Relaxed structures: P212121 BeO2H2(001) on R-3m BaTiF6(11-20)

3 cells of BeO2H2(001) on 2 of BaTiF6(11-20), with [110] along [1-102]; the film is strained by +4.8% and −4.3% in the plane and +0.5% along its normal. The learned potential PET-MAD placed the film on the substrate, for up to three pairs of terminations. DFT then relaxed up to 6 Å on each side of the interface, with the rest of the substrate held and the rest of the film rigid, and the same atoms of each slab alone.

The interface (10 Ba, 30 Be, 60 F, 60 H, 60 O and 10 Ti atoms), relaxed in r2SCAN+rVV10:
230
Lattice="-1.3435 6.2508 0 -9.7385 0 0 0 0 50.4" pbc="T T F"
F -9.13 2.34 7.36
F -4.261 2.34 7.36
F -6.825 3.907 7.352
F -1.955 3.907 7.352
Ti -7.973 3.125 8.547
Ti -3.104 3.125 8.547
F -7.11 1.442 8.559
F -2.24 1.442 8.559
F -8.839 4.808 8.565
F -3.97 4.808 8.565
Ba -9.737 0.001 8.763
Ba -4.867 0.001 8.763
F -9.122 2.492 9.928
F -4.253 2.492 9.928
F -6.819 3.761 9.921
F -1.95 3.761 9.921
F -6.109 0.617 11.065
F -1.24 0.617 11.065
F -9.845 5.633 11.068
F -4.976 5.633 11.068
Ti -7.304 0 12.355
Ti -2.435 0 12.355
F -8.049 1.719 12.355
F -3.18 1.719 12.355
Ba -5.541 3.125 12.355
Ba -0.672 3.125 12.355
F -7.902 4.532 12.355
F -3.033 4.532 12.355
F -6.098 0.618 13.649
F -1.228 0.618 13.649
F -9.854 5.633 13.649
F -4.984 5.633 13.649
F -9.182 2.507 14.734
F -4.313 2.507 14.734
F -6.769 3.744 14.734
F -1.9 3.744 14.734
Ba -4.869 0 16.028
Ba 0 0 16.028
F -7.23 1.406 16.028
F -2.361 1.406 16.028
Ti -7.976 3.125 16.028
Ti -3.106 3.125 16.028
F -8.721 4.844 16.028
F -3.852 4.844 16.028
F -9.182 2.507 17.322
F -4.313 2.507 17.322
F -6.769 3.744 17.322
F -1.9 3.744 17.322
F -6.098 0.618 18.407
F -1.228 0.618 18.407
F -9.854 5.633 18.407
F -4.984 5.633 18.407
Ti -7.328 0.029 19.699
Ti -2.431 0.007 19.697
F -3.177 1.719 19.681
F -8.043 1.755 19.661
Ba -5.554 3.148 19.703
Ba -0.68 3.137 19.714
F -3.057 4.533 19.684
F -7.904 4.571 19.778
F -1.228 0.611 20.974
F -6.153 0.669 21.022
F -9.896 5.707 20.967
F -4.993 5.654 20.996
F -4.309 2.531 22.004
F -1.954 3.852 22.04
F -9.107 2.452 22.108
F -6.699 3.775 22.324
F -2.298 1.46 23.212
F -8.816 4.855 23.224
Ba -4.915 0.018 23.328
Ti -3.111 3.133 23.308
Ba -0.026 0.017 23.54
Ti -8.066 3.171 23.466
F -4.009 4.78 23.473
F -7.133 1.553 23.612
F -4.251 2.295 24.556
F -1.96 3.802 24.589
F -9.292 2.502 24.658
F -7.192 3.97 24.972
H -1.373 2.142 25.527
H -4.916 3.496 25.626
O -9.388 6.13 25.786
H -7.749 0.802 25.857
O -1.617 1.312 25.952
O -5.162 3.955 26.435
H -4.799 5.627 26.636
Be -6.692 3.771 26.695
Be -2.881 1.478 26.817
H -10.302 3.79 26.866
H -7.912 5.533 26.905
O -3.753 0.234 27.012
Be -10.344 5.893 26.954
H -0.471 1.242 27.105
O -7.177 2.321 27.189
H -4.035 3.287 27.178
O -1.096 4.48 27.27
O -7.285 5.058 27.483
H -6.385 1.874 27.56
O -3.233 2.804 27.56
O -9.515 0.892 27.726
Be -6.12 6.025 28.199
Be -8.354 1.896 28.314
Be -2.268 3.903 28.299
H -8.413 4.034 28.623
H -4.578 1.841 28.729
H -2.373 6.039 28.663
O -5.284 1.181 28.812
O -2.922 5.263 28.845
O -8.87 3.242 28.935
O -5.476 5.181 29.442
O -7.747 0.996 29.511
O -1.702 3.1 29.567
H -5.724 4.25 29.593
H -8.029 0.076 29.669
H -1.945 2.165 29.682
Be -6.279 1.268 30.107
Be -9.949 3.356 30.11
Be -3.955 5.422 30.06
O -2.37 0.663 30.744
H -9.032 1.549 30.652
O -6.064 2.747 30.744
H -2.987 3.633 30.652
O -9.758 4.83 30.744
H -6.681 5.716 30.652
O -9.716 2.06 31.123
O -3.672 4.144 31.123
O -7.366 6.227 31.123
H -3.161 1.036 31.191
H -6.855 3.119 31.191
H -10.549 5.203 31.191
Be -1.139 1.112 31.772
Be -4.833 3.195 31.772
Be -8.527 5.279 31.772
H -4.888 1.043 32.175
H -8.582 3.126 32.175
H -2.538 5.21 32.175
O -4.272 1.784 32.343
O -7.966 3.867 32.343
O -1.922 5.951 32.343
O -1.738 1.968 33.016
O -5.431 4.051 33.016
O -9.126 6.135 33.016
H -7.521 0.817 33.141
H -1.477 2.901 33.141
H -5.171 4.984 33.141
Be -3.235 1.704 33.592
Be -6.929 3.787 33.592
Be -10.623 5.871 33.592
H -0.485 1.425 34.14
H -4.179 3.508 34.14
H -7.873 5.592 34.14
O -3.461 0.218 34.231
O -7.155 2.302 34.231
O -1.111 4.385 34.231
O -9.54 0.913 34.61
O -3.495 2.997 34.61
O -7.19 5.08 34.61
H -6.365 1.927 34.679
H -10.059 4.01 34.679
H -4.015 6.094 34.679
Be -8.38 1.857 35.265
Be -2.335 3.941 35.265
Be -6.029 6.024 35.265
H -4.627 1.919 35.688
H -8.321 4.003 35.688
H -2.277 6.087 35.688
O -5.249 1.181 35.844
O -8.943 3.265 35.844
O -2.899 5.348 35.844
O -7.786 1.007 36.517
O -1.741 3.091 36.517
O -5.435 5.174 36.517
H -8.044 0.072 36.634
H -1.999 2.155 36.634
H -5.693 4.239 36.634
Be -6.288 1.263 37.094
Be -9.982 3.347 37.094
Be -3.937 5.43 37.094
H -9.032 1.549 37.645
H -2.987 3.633 37.645
H -6.681 5.716 37.645
O -2.37 0.663 37.736
O -6.064 2.747 37.736
O -9.758 4.83 37.736
O -9.716 2.06 38.115
O -3.672 4.144 38.115
O -7.366 6.227 38.115
H -3.161 1.036 38.183
H -6.855 3.119 38.183
H -10.549 5.203 38.183
Be -1.135 1.1 38.765
Be -4.829 3.184 38.765
Be -8.523 5.267 38.765
H -4.915 1.068 39.183
H -8.609 3.152 39.183
H -2.565 5.235 39.183
O -4.258 1.774 39.319
O -7.952 3.857 39.319
O -1.908 5.941 39.319
O -1.744 1.914 40.027
O -5.438 3.998 40.027
O -9.132 6.081 40.027
H -7.509 0.752 40.158
H -1.465 2.836 40.158
H -5.159 4.919 40.158
Be -3.24 1.706 40.588
Be -6.934 3.79 40.588
Be -10.628 5.874 40.588
O -3.512 0.25 41.268
H -0.651 1.275 41.312
O -7.206 2.334 41.268
H -4.345 3.359 41.312
O -1.161 4.417 41.268
H -8.039 5.442 41.312
O -9.511 0.93 41.563
O -3.467 3.014 41.563
O -7.161 5.097 41.563
Be -4.913 0.063 41.941
H -6.482 1.935 41.864
Be -8.607 2.146 41.941
H -10.176 4.019 41.864
Be -2.563 4.23 41.941
H -4.132 6.102 41.864
O -5.516 1.177 42.759
O -9.21 3.261 42.759
O -3.166 5.345 42.759
H -4.87 1.838 43.021
H -8.564 3.922 43.021
H -2.519 6.006 43.021

The strained slab of P212121 BeO2H2(001) alone (30 Be, 60 H and 60 O atoms), relaxed in r2SCAN+rVV10:
150
Lattice="-1.3435 6.2508 0 -9.7385 0 0 0 0 30.72" pbc="T T F"
H -5.194 3.36 6.504
H -1.443 2.624 7.042
H -7.433 0.518 7.074
O -1.687 1.712 7.233
O -5.356 3.936 7.253
O -9.012 5.86 7.285
H -4.811 5.82 7.67
H -0.499 1.262 8.139
Be -2.943 1.636 8.069
Be -6.61 3.719 8.093
Be -10.296 5.798 8.088
H -7.876 5.4 8.193
O -3.698 0.303 8.261
H -4.141 3.403 8.261
O -7.157 2.304 8.441
O -1.12 4.396 8.46
O -9.516 0.863 8.724
H -10.108 3.833 8.744
H -6.408 1.753 8.758
O -3.455 2.935 8.806
O -7.178 4.984 8.807
Be -8.415 1.839 9.431
Be -6.073 6.02 9.424
Be -2.342 3.956 9.477
H -2.385 6.087 9.799
H -4.662 1.882 9.895
H -8.349 3.946 9.872
O -5.299 1.159 10.023
O -8.994 3.229 10.005
O -2.9 5.314 10.069
O -7.814 1.003 10.689
O -1.759 3.086 10.718
O -5.447 5.2 10.681
H -8.077 0.077 10.844
H -5.701 4.271 10.82
H -2.013 2.156 10.858
Be -6.32 1.264 11.282
Be -10.008 3.348 11.28
Be -3.947 5.441 11.261
H -9.058 1.552 11.831
H -3.014 3.636 11.831
H -6.708 5.719 11.831
O -2.396 0.666 11.923
O -6.09 2.75 11.923
O -9.784 4.833 11.923
O -9.743 2.063 12.302
O -3.698 4.146 12.302
O -7.392 6.23 12.302
H -3.188 1.038 12.37
H -6.881 3.122 12.37
H -10.575 5.206 12.37
Be -1.165 1.115 12.951
Be -4.859 3.198 12.951
Be -8.553 5.282 12.951
H -4.914 1.046 13.354
H -8.608 3.129 13.354
H -2.564 5.213 13.354
O -4.299 1.787 13.521
O -7.993 3.87 13.521
O -1.948 5.954 13.521
O -1.764 1.971 14.195
O -5.458 4.054 14.195
O -9.152 6.138 14.195
H -7.547 0.82 14.319
H -1.503 2.903 14.319
H -5.197 4.987 14.319
Be -3.262 1.707 14.77
Be -6.956 3.79 14.77
Be -10.65 5.874 14.77
H -0.512 1.427 15.319
H -4.206 3.511 15.319
H -7.9 5.595 15.319
O -3.488 0.221 15.409
O -7.182 2.305 15.409
O -1.137 4.388 15.409
O -9.566 0.916 15.788
O -3.522 3 15.788
O -7.216 5.083 15.788
H -6.391 1.93 15.857
H -10.085 4.013 15.857
H -4.041 6.097 15.857
Be -8.406 1.86 16.444
Be -2.362 3.944 16.444
Be -6.056 6.027 16.444
H -4.654 1.922 16.867
H -8.348 4.006 16.867
H -2.303 6.09 16.867
O -5.276 1.184 17.023
O -8.97 3.268 17.023
O -2.925 5.351 17.023
O -7.812 1.01 17.695
O -1.768 3.093 17.695
O -5.462 5.177 17.695
H -8.07 0.075 17.812
H -2.026 2.158 17.812
H -5.72 4.242 17.812
Be -6.314 1.266 18.273
Be -10.008 3.349 18.273
Be -3.963 5.433 18.273
H -9.058 1.552 18.823
H -3.014 3.636 18.823
H -6.708 5.719 18.823
O -2.396 0.666 18.915
O -6.09 2.75 18.915
O -9.784 4.833 18.915
O -9.743 2.063 19.294
O -3.698 4.146 19.294
O -7.392 6.23 19.294
H -3.188 1.038 19.362
H -6.881 3.122 19.362
H -10.575 5.206 19.362
Be -1.161 1.103 19.943
Be -4.855 3.187 19.943
Be -8.549 5.27 19.943
H -4.942 1.071 20.362
H -8.636 3.154 20.362
H -2.591 5.238 20.362
O -4.285 1.777 20.497
O -7.979 3.86 20.497
O -1.935 5.944 20.497
O -1.771 1.917 21.206
O -5.465 4.001 21.206
O -9.159 6.084 21.206
H -7.536 0.755 21.337
H -1.491 2.838 21.337
H -5.185 4.922 21.337
Be -3.266 1.709 21.767
Be -6.96 3.793 21.767
Be -10.654 5.877 21.767
O -3.538 0.253 22.447
O -7.232 2.336 22.447
O -1.188 4.42 22.447
H -0.678 1.278 22.491
H -4.372 3.362 22.491
H -8.066 5.445 22.491
O -9.538 0.933 22.741
O -3.493 3.017 22.741
O -7.187 5.1 22.741
H -6.509 1.938 23.042
H -10.203 4.021 23.042
H -4.158 6.105 23.042
Be -4.939 0.066 23.119
Be -8.633 2.149 23.119
Be -2.589 4.233 23.119
O -5.543 1.18 23.938
O -9.237 3.264 23.938
O -3.192 5.348 23.938
H -4.896 1.841 24.2
H -8.59 3.925 24.2
H -2.546 6.008 24.2

The interface (10 Ba, 30 Be, 60 F, 60 H, 60 O and 10 Ti atoms), relaxed in r2SCAN+rVV10:
230
Lattice="-1.3435 6.2508 0 -9.7385 0 0 0 0 50.4" pbc="T T F"
F -9.13 2.34 7.107
F -4.261 2.34 7.107
F -6.825 3.907 7.099
F -1.955 3.907 7.099
F -7.11 1.442 8.306
F -2.24 1.442 8.306
Ti -7.973 3.125 8.294
Ti -3.104 3.125 8.294
F -8.839 4.808 8.312
F -3.97 4.808 8.312
Ba -9.737 0.001 8.51
Ba -4.867 0.001 8.51
F -9.122 2.492 9.675
F -4.253 2.492 9.675
F -6.819 3.761 9.668
F -1.95 3.761 9.668
F -6.109 0.617 10.812
F -1.24 0.617 10.812
F -9.845 5.633 10.815
F -4.976 5.633 10.815
Ti -7.304 0 12.102
Ti -2.435 0 12.102
F -8.049 1.719 12.102
F -3.18 1.719 12.102
Ba -5.541 3.125 12.102
Ba -0.672 3.125 12.102
F -7.902 4.532 12.102
F -3.033 4.532 12.102
F -6.098 0.618 13.396
F -1.228 0.618 13.396
F -9.854 5.633 13.396
F -4.984 5.633 13.396
F -9.182 2.507 14.482
F -4.313 2.507 14.482
F -6.769 3.744 14.482
F -1.9 3.744 14.482
Ba -4.869 0 15.775
Ba 0 0 15.775
F -7.23 1.406 15.775
F -2.361 1.406 15.775
Ti -7.976 3.125 15.775
Ti -3.106 3.125 15.775
F -8.721 4.844 15.775
F -3.852 4.844 15.775
F -9.182 2.507 17.069
F -4.313 2.507 17.069
F -6.769 3.744 17.069
F -1.9 3.744 17.069
F -6.098 0.618 18.154
F -1.228 0.618 18.154
F -9.854 5.633 18.154
F -4.984 5.633 18.154
F -8.05 1.75 19.335
F -3.197 1.782 19.349
Ti -7.318 0.044 19.437
Ti -2.476 0.066 19.437
Ba -10.415 3.165 19.438
Ba -5.551 3.168 19.52
F -7.877 4.594 19.545
F -3.057 4.611 19.559
F -1.323 0.756 20.747
F -9.928 5.685 20.681
F -5.087 5.763 20.695
F -6.219 0.711 20.795
F -8.874 2.587 21.655
F -4.212 2.419 21.798
F -1.812 3.629 21.882
F -6.577 3.81 22.305
F -3.951 4.829 22.904
Ba -0.03 0.008 23.01
Ti -3.122 3.16 23.144
F -8.708 4.912 23.064
Ba -4.849 0.057 23.217
Ti -8.076 3.141 23.229
F -2.356 1.443 23.372
F -7.181 1.529 23.37
F -9.608 2.477 24.017
F -4.365 2.554 24.384
F -2.132 4.075 24.397
F -7.565 3.687 24.98
H -9.154 5.569 25.076
O -9.822 6.218 25.324
H -1.152 2.394 25.37
H -4.813 4.289 25.356
O -5.48 4.902 25.689
O -1.417 2.337 26.289
Be -6.604 3.998 26.37
Be -10.413 5.736 26.638
H -6.829 1.825 26.704
H -4.599 5.866 26.708
Be -2.713 1.8 26.862
O -6.225 2.538 26.924
H -10.462 3.563 26.893
H -10.014 1.293 27.146
O -2.798 0.313 27.243
O -10.075 4.406 27.261
O -7.423 4.748 27.517
O -0.124 0.413 27.552
O -3.698 2.686 27.634
H -7.182 5.674 27.701
H -3.428 3.607 27.826
Be -5.205 2.371 28.178
Be -1.559 0.136 28.273
Be -8.858 4.377 28.274
H -8.457 0.009 28.929
O -5.384 0.886 28.857
H -6.155 4.171 28.887
O -3.006 4.938 28.939
O -8.961 2.952 29
H -4.539 0.497 29.147
H -2.473 2.019 29.105
O -1.67 1.506 29.281
O -5.433 3.636 29.26
H -2.181 4.572 29.322
O -9.071 5.723 29.28
H -8.162 2.524 29.356
Be -6.554 0.384 29.94
Be -10.209 2.458 29.927
Be -4.239 4.53 29.952
H -6.478 2.487 30.412
H -10.165 4.563 30.411
H -2.749 0.372 30.452
O -7.127 1.772 30.524
O -1.082 3.856 30.524
O -4.776 5.939 30.524
O -9.663 1.598 31.196
O -3.619 3.681 31.196
O -7.313 5.765 31.196
H -0.183 0.663 31.313
H -3.877 2.746 31.313
H -7.571 4.83 31.313
Be -8.165 1.854 31.773
Be -2.121 3.937 31.773
Be -5.815 6.021 31.773
H -7.215 0.057 32.324
H -1.171 2.14 32.324
H -4.865 4.224 32.324
O -4.247 1.254 32.416
O -7.941 3.338 32.416
O -1.897 5.421 32.416
O -7.9 0.567 32.794
O -1.855 2.651 32.794
O -5.549 4.734 32.794
H -5.039 1.626 32.862
H -8.733 3.71 32.862
H -2.688 5.793 32.862
Be -3.017 1.703 33.443
Be -6.711 3.786 33.443
Be -10.405 5.87 33.443
H -6.766 1.633 33.846
H -10.46 3.717 33.846
H -4.415 5.801 33.846
O -2.456 0.291 34.014
O -6.15 2.375 34.014
O -9.844 4.458 34.014
O -9.66 0.475 34.688
O -3.615 2.559 34.688
O -7.309 4.642 34.688
H -9.399 1.408 34.812
H -3.354 3.491 34.812
H -7.048 5.575 34.812
Be -1.419 0.211 35.263
Be -5.113 2.295 35.263
Be -8.807 4.378 35.263
H -2.363 2.015 35.812
H -6.057 4.099 35.812
H -9.751 6.183 35.812
O -5.339 0.809 35.902
O -9.033 2.893 35.902
O -2.989 4.976 35.902
O -1.679 1.504 36.281
O -5.373 3.588 36.281
O -9.067 5.671 36.281
H -4.549 0.434 36.35
H -8.243 2.518 36.35
H -2.198 4.601 36.35
Be -6.563 0.365 36.937
Be -10.257 2.448 36.937
Be -4.213 4.532 36.937
H -2.811 0.427 37.359
H -6.505 2.51 37.359
H -10.199 4.594 37.359
O -7.127 1.772 37.516
O -1.082 3.856 37.516
O -4.776 5.939 37.516
O -9.663 1.598 38.188
O -3.619 3.681 38.188
O -7.313 5.765 38.188
H -0.183 0.663 38.305
H -3.877 2.746 38.305
H -7.571 4.83 38.305
Be -8.17 1.845 38.759
Be -2.126 3.928 38.759
Be -5.82 6.012 38.759
H -7.185 0.069 39.433
O -4.272 1.262 39.393
H -1.141 2.153 39.433
O -7.966 3.346 39.393
H -4.835 4.236 39.433
O -1.922 5.429 39.393
H -5.112 1.652 39.691
H -8.806 3.736 39.691
H -2.761 5.819 39.691
O -7.935 0.576 39.801
O -1.89 2.66 39.801
O -5.584 4.744 39.801
Be -3.055 1.748 40.478
Be -6.749 3.832 40.478
Be -10.443 5.915 40.478
H -6.955 1.711 40.889
H -0.911 3.794 40.889
H -4.605 5.878 40.889
O -2.549 0.283 41.006
O -6.243 2.366 41.006
O -9.937 4.45 41.006
O -9.8 0.484 41.663
O -3.755 2.567 41.663
O -7.449 4.651 41.663
H -9.487 1.35 42.041
Be -5.107 1.907 41.959
H -3.442 3.433 42.041
Be -8.801 3.991 41.959
H -7.136 5.517 42.041
Be -2.757 6.074 41.959
O -5.319 0.646 42.752
O -9.013 2.729 42.752
O -2.969 4.813 42.752
H -4.572 0.378 43.289
H -8.266 2.462 43.289
H -2.222 4.545 43.289

The strained slab of P212121 BeO2H2(001) alone (30 Be, 60 H and 60 O atoms), relaxed in r2SCAN+rVV10:
150
Lattice="-1.3435 6.2508 0 -9.7385 0 0 0 0 32" pbc="T T F"
H -7.164 0.141 7.043
H -1.116 2.227 7.044
H -4.817 4.305 7.042
O -7.777 0.636 7.59
O -1.729 2.723 7.591
O -5.43 4.801 7.589
H -6.83 1.747 8.307
H -10.527 3.833 8.31
H -4.478 5.918 8.306
Be -2.691 1.88 8.388
Be -6.391 3.958 8.386
Be -10.083 6.045 8.389
O -2.553 0.381 8.685
O -6.248 2.459 8.686
O -9.943 4.546 8.688
O -9.716 0.526 9.347
O -3.668 2.611 9.347
O -7.367 4.692 9.344
H -9.525 1.477 9.46
H -3.479 3.562 9.461
H -7.179 5.644 9.459
Be -1.496 0.193 9.874
Be -5.188 2.281 9.874
Be -8.884 4.363 9.876
O -3.015 4.976 10.548
O -5.364 0.815 10.552
O -9.059 2.898 10.556
H -2.483 2.008 10.652
H -6.176 4.096 10.654
H -9.872 6.179 10.653
H -4.546 0.435 10.93
H -8.24 2.519 10.934
H -2.198 4.594 10.926
O -1.71 1.497 10.951
O -5.403 3.585 10.952
O -9.1 5.668 10.952
Be -6.579 0.362 11.592
Be -0.537 2.444 11.593
Be -4.228 4.529 11.592
H -2.775 0.382 12.06
H -6.47 2.467 12.059
H -10.163 4.549 12.06
O -7.138 1.768 12.168
O -1.093 3.851 12.168
O -4.787 5.935 12.168
O -9.675 1.593 12.84
O -3.63 3.677 12.84
O -7.324 5.761 12.84
H -0.194 0.658 12.957
H -3.888 2.742 12.957
H -7.582 4.826 12.957
Be -8.176 1.849 13.417
Be -2.132 3.933 13.417
Be -5.826 6.017 13.417
H -7.226 0.052 13.968
H -1.182 2.136 13.968
H -4.876 4.219 13.968
O -4.258 1.25 14.06
O -7.952 3.333 14.06
O -1.908 5.417 14.06
O -7.911 0.563 14.438
O -1.867 2.647 14.438
O -5.561 4.73 14.438
H -5.05 1.622 14.506
H -8.744 3.706 14.506
H -2.699 5.789 14.506
Be -3.028 1.698 15.087
Be -6.722 3.782 15.087
Be -10.416 5.866 15.087
H -6.777 1.629 15.49
H -10.471 3.713 15.49
H -4.426 5.796 15.49
O -2.467 0.287 15.658
O -6.161 2.37 15.658
O -9.855 4.454 15.658
O -9.671 0.471 16.332
O -3.626 2.554 16.332
O -7.32 4.638 16.332
H -9.41 1.403 16.456
H -3.365 3.487 16.456
H -7.059 5.571 16.456
Be -1.43 0.207 16.907
Be -5.124 2.29 16.907
Be -8.818 4.374 16.907
O -5.35 0.805 17.546
H -2.374 2.011 17.456
O -9.044 2.888 17.546
H -6.068 4.095 17.456
O -3 4.972 17.546
H -9.762 6.178 17.456
O -1.69 1.5 17.925
O -5.384 3.583 17.925
O -9.078 5.667 17.925
H -4.56 0.43 17.994
H -8.254 2.513 17.994
H -2.209 4.597 17.994
Be -6.574 0.36 18.581
Be -0.53 2.444 18.581
Be -4.224 4.527 18.581
H -2.822 0.423 19.003
H -6.516 2.506 19.003
H -10.21 4.59 19.003
O -7.138 1.768 19.16
O -1.093 3.851 19.16
O -4.787 5.935 19.16
O -9.675 1.593 19.832
O -3.63 3.677 19.832
O -7.324 5.761 19.832
H -0.194 0.658 19.949
H -3.888 2.742 19.949
H -7.582 4.826 19.949
Be -8.181 1.84 20.403
Be -2.137 3.924 20.403
Be -5.831 6.008 20.403
O -4.283 1.258 21.037
O -7.977 3.342 21.037
O -1.933 5.425 21.037
H -7.197 0.065 21.077
H -1.152 2.148 21.077
H -4.846 4.232 21.077
H -5.123 1.648 21.335
H -8.817 3.731 21.335
H -2.773 5.815 21.335
O -7.946 0.572 21.445
O -1.901 2.656 21.445
O -5.595 4.739 21.445
Be -3.066 1.744 22.122
Be -6.76 3.827 22.122
Be -10.454 5.911 22.122
H -6.966 1.706 22.533
H -0.922 3.79 22.533
H -4.616 5.873 22.533
O -2.56 0.279 22.65
O -6.254 2.362 22.65
O -9.948 4.446 22.65
O -9.811 0.48 23.307
O -3.766 2.563 23.307
O -7.46 4.647 23.307
Be -5.118 1.903 23.603
Be -8.812 3.987 23.603
Be -2.768 6.07 23.603
H -9.498 1.345 23.685
H -3.454 3.429 23.685
H -7.148 5.513 23.685
O -5.33 0.642 24.396
O -9.024 2.725 24.396
O -2.98 4.809 24.396
H -4.583 0.374 24.933
H -8.277 2.457 24.933
H -2.233 4.541 24.933
